Relaxed structures from a DFT study of these cases:
- bis(cyclopentadienyl)dihydridomolybdenum adsorbed on a full inhibitor layer of (dimethylamino)trimethylsilane (bound by SiMe3(NMe2) + H* → SiC3H9* + C2H7N; 2.8 per nm²) on amorphous SiO2 with 4.1 OH per nm²
- the reaction O-H* + MoCp2H2 → O-MoH(C5H5)2* + H2 (MoCp2H2 = bis(cyclopentadienyl)dihydridomolybdenum) at a full inhibitor layer of (dimethylamino)trimethylsilane (bound by SiMe3(NMe2) + H* → SiC3H9* + C2H7N; 2.8 per nm²) on amorphous SiO2 with 4.1 OH per nm²
- the reaction O-[C3H9Si]* + MoCp2H2 → O-MoH(C5H5)2* + [C3H9Si]H (MoCp2H2 = bis(cyclopentadienyl)dihydridomolybdenum) at a full inhibitor layer of (dimethylamino)trimethylsilane (bound by SiMe3(NMe2) + H* → SiC3H9* + C2H7N; 2.8 per nm²) on amorphous SiO2 with 4.1 OH per nm²
- bis(cyclopentadienyl)dihydridomolybdenum adsorbed on a full inhibitor layer of (dimethylamino)trimethylsilane (bound by SiMe3(NMe2) + H* → SiC3H9* + C2H7N; 2.8 per nm²), less one molecule per cell, on amorphous SiO2 with 4.1 OH per nm²
- the reaction O-H* + MoCp2H2 → O-MoH(C5H5)2* + H2 (MoCp2H2 = bis(cyclopentadienyl)dihydridomolybdenum) at a full inhibitor layer of (dimethylamino)trimethylsilane (bound by SiMe3(NMe2) + H* → SiC3H9* + C2H7N; 2.8 per nm²), less one molecule per cell, on amorphous SiO2 with 4.1 OH per nm²
- the reaction O-[C3H9Si]* + MoCp2H2 → O-MoH(C5H5)2* + [C3H9Si]H (MoCp2H2 = bis(cyclopentadienyl)dihydridomolybdenum) at a full inhibitor layer of (dimethylamino)trimethylsilane (bound by SiMe3(NMe2) + H* → SiC3H9* + C2H7N; 2.8 per nm²), less one molecule per cell, on amorphous SiO2 with 4.1 OH per nm²

They can include metastable forms and reference structures, such as a clean host or a free molecule. Learned potentials proposed many of the starting structures, and made any amorphous part.

A slab (C19H48MoO60Si32), relaxed in r2SCAN+rVV10 with the first 34 atoms held:
160
Lattice="12.0481 0 0 -0.1842 12.0409 0 0 0 30" pbc="T T F"
H 6.495 8.504 6
H 1.397 2.37 6.221
H 5.891 4.253 6.189
H 11.44 11.547 6.235
O 0.269 11.591 6.618
O 0.771 2.226 6.933
O 8.161 3.645 7.092
H 10.633 4.226 7.212
Si 6.606 3.958 7.436
Si 6.571 8.685 7.449
Si 0.771 0.764 7.654
O 7.192 10.182 7.744
H 2.94 4.14 7.884
Si 9.444 3.98 8.027
O 5.941 2.668 8.148
O 7.549 7.546 8.092
O 5.076 8.57 8.086
O 2.237 0.405 8.21
O 6.488 5.182 8.481
O 9.145 0.083 8.704
O 11.695 0.874 8.784
O 9.067 5.368 8.81
O 3.884 10.753 8.875
O 9.703 2.679 8.951
Si 7.654 6.183 8.968
Si 7.948 10.878 9.001
Si 3.326 0.06 9.346
Si 10.2 1.178 9.301
Si 4.285 9.267 9.312
O 8.806 9.659 9.647
O 2.968 8.441 9.835
O 6.863 11.426 10.101
O 5.329 9.28 10.562
O 2.308 11.819 10.685
Si 3.027 4.3 9.33
O 3.054 5.895 9.468
O 4.477 1.159 9.665
Si 5.372 2.511 9.67
O 4.386 3.737 9.994
O 1.807 3.612 10.151
O 7.3 6.462 10.508
Si 2.868 7.024 10.578
O 6.544 2.636 10.803
O 10.322 1.048 10.898
Si 9.196 9.478 11.217
O 1.417 6.784 11.261
O 11.731 3.224 11.524
O 10.671 10.02 11.511
O 4.133 7.052 11.604
Si 1.297 3.312 11.66
O 9.03 7.958 11.711
Si 7.098 11.476 11.729
O 9.069 3.142 11.824
Si 10.479 2.291 11.916
Si 7.689 7.079 11.94
Si 4.989 8.409 11.929
Si 7.592 2.435 12.028
Si 1.966 0.291 12.114
O 7.924 0.865 12.065
O 8.169 10.349 12.1
O 1.963 1.924 12.211
O 0.273 11.845 12.325
O 6.438 7.969 12.491
O 1.654 4.574 12.643
Si 1.147 6.128 12.722
Si 11.399 10.623 12.818
O 5.901 11.297 12.814
O 4.038 9.267 12.916
O 8.008 5.917 12.985
O 2.675 11.573 13.223
O 11.666 6.183 13.267
O 10.749 1.79 13.411
O 0.252 9.392 13.357
O 7.127 2.857 13.521
H 9.419 3.808 13.498
O 1.914 7.175 13.718
O 10.373 11.253 13.921
Si 3.332 10.287 13.959
O 9.519 4.227 14.365
Si 1.123 8.462 14.36
Si 10.262 0.715 14.526
Si 8.598 5.577 14.454
Si 5.882 11.408 14.465
H 6.187 7.493 14.694
O 8.715 1.058 14.824
H 4.312 5.412 14.831
Si 11.261 6.47 14.846
O 6.17 0.906 14.913
Si 7.377 2.003 14.927
O 9.666 6.737 14.905
O 2.278 9.463 14.895
O 4.426 10.894 14.957
H 2.05 0.559 15.148
H 2.907 4.368 15.064
O 6.951 10.483 15.229
H 4.536 3.742 15.359
O 0.038 7.787 15.37
H 4.762 8.217 15.445
H 11.307 4.404 15.505
C 3.894 4.622 15.458
O 7.415 5.407 15.508
C 5.787 7.882 15.623
H 7.271 4.454 15.798
O 11.739 5.225 15.782
O 11.098 0.921 15.871
H 1.904 2.141 15.907
C 1.887 1.064 16.099
H 9.159 8.785 16.112
O 7.282 2.944 16.211
H 5.743 7.052 16.327
Si 6.745 9.275 16.377
H 11.818 10.203 16.351
H 2.742 0.825 16.739
H 8.002 0.015 16.941
Si 0.29 0.549 16.894
H 3.019 7.503 16.878
C 8.472 8.902 16.95
H 5.51 1.016 17.123
H 1.651 6.413 17.137
Si 3.771 5.155 17.239
C 0.04 10.764 17.248
H 9.214 2.171 17.484
H 7.569 5.598 17.523
C 2.668 6.648 17.46
H 10.028 4.536 17.568
H 8.52 7.99 17.551
H 8.83 9.728 17.571
H 4.806 10.32 17.562
H 0.996 10.375 17.604
C 7.557 0.448 17.821
H 5.132 5.49 17.756
C 6.212 0.925 17.936
C 5.7 9.763 17.855
H 11.329 10.531 17.999
H 3.67 2.828 18.094
H 2.067 3.556 18.058
H 11.99 2.595 18.236
Mo 7.843 2.611 18.309
C 3.116 3.748 18.292
C 9.264 4.394 18.315
C 7.981 5.011 18.326
H 5.356 8.825 18.304
C 0.021 1.527 18.454
H 2.624 6.956 18.508
H 6.227 10.326 18.624
H 11.144 1.221 18.946
C 8.182 0.557 19.107
H 0.851 1.387 19.151
C 6.009 1.37 19.24
H 9.151 0.174 19.383
H 3.183 3.971 19.36
C 9.403 3.638 19.532
C 7.297 4.62 19.479
H 5.113 1.836 19.621
H 6.286 4.895 19.735
H 10.296 3.146 19.878
C 7.218 1.151 19.971
C 8.175 3.786 20.24
H 7.353 1.342 21.022
H 7.962 3.39 21.218

A slab (C16H38MoO60Si31), relaxed in r2SCAN+rVV10 with the first 34 atoms held:
146
Lattice="12.0481 0 0 -0.1842 12.0409 0 0 0 30" pbc="T T F"
H 6.495 8.504 6
H 1.397 2.37 6.221
H 5.891 4.253 6.189
H 11.44 11.547 6.235
O 0.269 11.591 6.618
O 0.771 2.226 6.933
O 8.161 3.645 7.092
H 10.633 4.226 7.212
Si 6.606 3.958 7.436
Si 6.571 8.685 7.449
Si 0.771 0.764 7.654
O 7.192 10.182 7.744
H 2.94 4.14 7.884
Si 9.444 3.98 8.027
O 5.941 2.668 8.148
O 7.549 7.546 8.092
O 5.076 8.57 8.086
O 2.237 0.405 8.21
O 6.488 5.182 8.481
O 9.145 0.083 8.704
O 11.695 0.874 8.784
O 9.067 5.368 8.81
O 3.884 10.753 8.875
O 9.703 2.679 8.951
Si 7.654 6.183 8.968
Si 7.948 10.878 9.001
Si 3.326 0.06 9.346
Si 10.2 1.178 9.301
Si 4.285 9.267 9.312
O 8.806 9.659 9.647
O 2.968 8.441 9.835
O 6.863 11.426 10.101
O 5.329 9.28 10.562
O 2.308 11.819 10.685
Si 3.032 4.306 9.329
O 3.074 5.9 9.468
O 4.478 1.157 9.664
Si 5.373 2.508 9.67
O 4.386 3.732 9.996
O 1.804 3.632 10.145
O 7.288 6.469 10.505
Si 2.87 7.025 10.578
O 6.545 2.627 10.806
O 10.322 1.053 10.899
Si 9.195 9.471 11.215
O 1.417 6.775 11.253
O 11.726 3.242 11.511
O 10.67 10.011 11.504
O 4.127 7.062 11.614
Si 1.292 3.325 11.651
O 9.021 7.952 11.71
Si 7.1 11.468 11.73
O 9.066 3.141 11.822
Si 10.481 2.302 11.909
Si 7.672 7.083 11.94
Si 4.981 8.421 11.935
Si 7.593 2.426 12.03
Si 1.953 0.299 12.105
O 7.926 0.856 12.074
O 8.173 10.343 12.1
O 1.952 1.931 12.187
O 0.26 11.851 12.302
O 6.427 7.977 12.504
O 1.656 4.576 12.646
Si 1.15 6.131 12.721
Si 11.393 10.629 12.808
O 5.907 11.273 12.814
O 4.022 9.292 12.906
O 7.985 5.913 12.981
O 2.646 11.599 13.241
O 11.673 6.181 13.273
O 0.251 9.402 13.345
O 10.764 1.809 13.406
O 7.135 2.842 13.525
H 9.418 3.819 13.501
O 1.914 7.188 13.707
O 10.365 11.267 13.902
Si 3.316 10.308 13.954
Si 1.118 8.471 14.349
O 9.509 4.242 14.367
Si 8.597 5.599 14.445
Si 10.297 0.728 14.524
Si 5.888 11.369 14.466
H 5.986 7.402 14.749
Si 11.258 6.49 14.845
O 6.224 0.861 14.911
O 8.761 1.083 14.866
H 2.209 1.339 14.921
Si 7.394 1.994 14.932
O 9.663 6.77 14.864
O 2.271 9.471 14.889
O 4.409 10.915 14.952
H 1.402 2.891 15.184
O 6.905 10.392 15.238
O 0.043 7.801 15.369
H 11.235 4.439 15.532
O 7.442 5.44 15.531
H 4.59 8.198 15.494
C 1.794 2.001 15.683
C 5.605 7.832 15.67
O 11.184 0.894 15.842
H 7.276 4.483 15.785
O 11.688 5.25 15.806
O 7.24 2.948 16.198
H 9.014 8.573 16.177
H 2.63 2.328 16.309
H 5.525 7.017 16.391
Si 6.628 9.204 16.395
H 1.208 10.894 16.569
Si 0.503 1.166 16.726
H 5.599 0.875 17.035
C 8.324 8.752 17
H 8.15 0.039 17.106
H 9.523 4.852 17.392
C 0.916 11.569 17.375
H 9.131 2.289 17.558
H 6.947 5.592 17.589
H 8.309 7.855 17.624
H 8.721 9.573 17.605
H 4.719 10.333 17.559
H 11.77 3.257 17.806
C 7.611 0.49 17.922
C 6.237 0.881 17.902
C 5.609 9.777 17.861
H 0.139 11.072 17.962
H 1.791 11.699 18.019
C 0.041 2.271 18.152
C 8.863 4.638 18.216
Mo 7.712 2.7 18.317
C 7.506 5.072 18.347
H 5.261 8.868 18.363
H 6.162 10.365 18.591
H 11.273 1.831 18.727
H 0.898 2.413 18.816
C 8.122 0.724 19.245
C 5.896 1.394 19.15
H 4.939 1.811 19.424
C 9.227 3.951 19.425
H 9.089 0.43 19.619
C 7.017 4.624 19.575
H 10.207 3.587 19.68
H 6.008 4.75 19.938
C 7.051 1.302 19.991
C 8.073 3.941 20.249
H 7.079 1.566 21.034
H 8.016 3.52 21.239
